Relaxed surfaces of CuAl4Si2Cs2 (I4/mmm)

Miller indices refer to the conventional cell with roughly a = 4.2 Å, c = 24.4 Å. A slab's termination, or an adsorbate's site, needn't be the most stable one. Unless it was free, the lattice is the bulk crystal's, which may come from another functional.

A (001) slab (4 Al, 2 Cs, 1 Cu and 2 Si atoms), relaxed in r2SCAN+rVV10:
9
Lattice="4.2083 0 0 0 4.2083 0 0 0 25.6622" pbc="T T F"
Cs 0 0 8.054
Si 2.104 2.104 9.989
Al 2.104 0 11.458
Al 0 2.104 11.458
Cu 0 0 12.831
Al 2.104 0 14.204
Al 0 2.104 14.204
Si 2.104 2.104 15.674
Cs 0 0 17.608

A (310) slab (36 Al, 18 Cs, 9 Cu and 18 Si atoms), relaxed in r2SCAN+rVV10:
81
Lattice="13.3078 0 0 6.6539 11.9791 0 0 0 28.357" pbc="T T F"
Cs 9.797 2.956 7.255
Cs 16.457 9.03 7.252
Al 2.94 0.003 8.635
Si 2.505 2.389 8.633
Si 9.162 9.595 8.631
Al 11.504 0.002 8.919
Cu 9.108 0 8.998
Cs 5.245 4.38 9.44
Cs 11.9 7.601 9.438
Al 13.819 1.32 9.585
Al 7.167 10.662 9.583
Al 7.206 1.367 9.669
Al 13.863 10.613 9.671
Si 11.763 2.564 10.111
Si 18.42 9.414 10.11
Cu 5.203 0 10.287
Al 3.262 1.465 10.926
Al 9.914 10.516 10.926
Al 9.798 1.347 11.009
Al 16.454 10.631 11.008
Cs 14.534 4.615 11.092
Cs 7.882 7.364 11.089
Si 7.896 2.92 11.544
Si 14.552 9.058 11.544
Cu 1.281 0.001 11.61
Al 5.959 1.411 12.205
Al 12.573 1.403 12.231
Al 5.92 10.577 12.23
Al 12.615 10.567 12.204
Cs 10.632 4.699 12.696
Cs 17.288 7.28 12.696
Si 3.994 2.968 12.791
Si 10.647 9.012 12.79
Cu 10.575 -0.001 12.959
Al 2.017 1.435 13.496
Al 8.671 10.546 13.496
Al 8.622 1.467 13.591
Al 15.276 10.512 13.59
Cu 6.654 0 14.179
Si 13.307 2.912 14.18
Cs 6.654 4.815 14.179
Cs 13.307 7.164 14.178
Si 6.655 9.067 14.177
Al 4.686 1.467 14.767
Al 11.34 10.512 14.766
Al 11.291 1.433 14.861
Al 17.945 10.544 14.861
Cu 2.733 0.001 15.398
Si 9.314 2.967 15.567
Si 15.968 9.011 15.566
Cs 2.674 4.699 15.661
Cs 9.33 7.28 15.661
Al 14.042 1.403 16.127
Al 7.389 10.576 16.126
Al 7.347 1.412 16.153
Al 14.002 10.568 16.152
Cu 12.027 -0.001 16.747
Si 5.409 2.921 16.813
Si 12.065 9.059 16.813
Al 3.508 1.348 17.349
Cs 12.08 4.615 17.268
Cs 5.427 7.364 17.265
Al 10.164 10.632 17.348
Al 10.048 1.463 17.431
Al 16.7 10.514 17.431
Cu 8.104 0 18.07
Si 1.542 2.565 18.247
Si 8.199 9.415 18.246
Al 6.099 1.366 18.686
Al 12.756 10.612 18.688
Al 12.795 1.317 18.774
Al 6.142 10.659 18.772
Cs 8.061 4.378 18.919
Cs 14.717 7.599 18.918
Cu 4.199 0 19.359
Al 8.457 11.978 19.438
Si 10.8 2.384 19.726
Si 17.457 9.591 19.724
Al 17.021 11.976 19.722
Cs 3.504 2.949 21.105
Cs 10.164 9.024 21.102

A (112) slab (24 Al, 12 Cs, 6 Cu and 12 Si atoms), relaxed in r2SCAN+rVV10:
54
Lattice="5.9514 0 0 0 12.3432 0 0 0 33.0575" pbc="T T F"
Cs 0 9.47 7.242
Si 2.976 10.7 8.371
Al 1.601 0.472 8.592
Al 4.351 0.472 8.592
Cs 0 3.99 9.299
Si 2.976 2.372 9.568
Cu 0 12.308 10.186
Cs 2.976 7.255 10.574
Al 1.678 10.731 10.643
Al 4.274 10.731 10.643
Si 0 8.99 11.324
Al 1.666 1.075 11.417
Al 4.285 1.075 11.417
Cu 2.976 11.659 12.515
Si 0 2.205 12.914
Cs 2.976 3.926 13.207
Al 1.442 9.944 13.392
Al 4.509 9.944 13.392
Cs 0 6.378 13.732
Al 1.454 0.322 14.168
Al 4.498 0.322 14.168
Si 2.976 8.104 14.275
Cu 0 10.923 15.17
Si 2.976 1.439 15.894
Al 1.497 9.18 16.138
Al 4.455 9.18 16.138
Cs 0 3.154 16.311
Cs 2.976 5.602 16.746
Al 1.479 11.919 16.92
Al 4.472 11.919 16.92
Si 0 7.317 17.163
Cu 2.976 10.176 17.888
Si 0 0.652 18.782
Al 1.522 8.434 18.889
Al 4.429 8.434 18.889
Cs 2.976 2.379 19.325
Al 1.534 11.155 19.665
Al 4.418 11.155 19.665
Cs 0 4.83 19.851
Si 2.976 6.551 20.144
Cu 0 9.44 20.542
Al 1.309 7.681 21.641
Al 4.642 7.681 21.641
Si 2.976 12.109 21.733
Al 1.298 10.368 22.414
Al 4.653 10.368 22.414
Cs 0 1.502 22.484
Cu 2.976 8.791 22.871
Si 0 6.384 23.489
Cs 2.976 4.766 23.758
Al 1.375 8.284 24.465
Al 4.576 8.284 24.465
Si 0 10.399 24.687
Cs 2.976 11.63 25.815
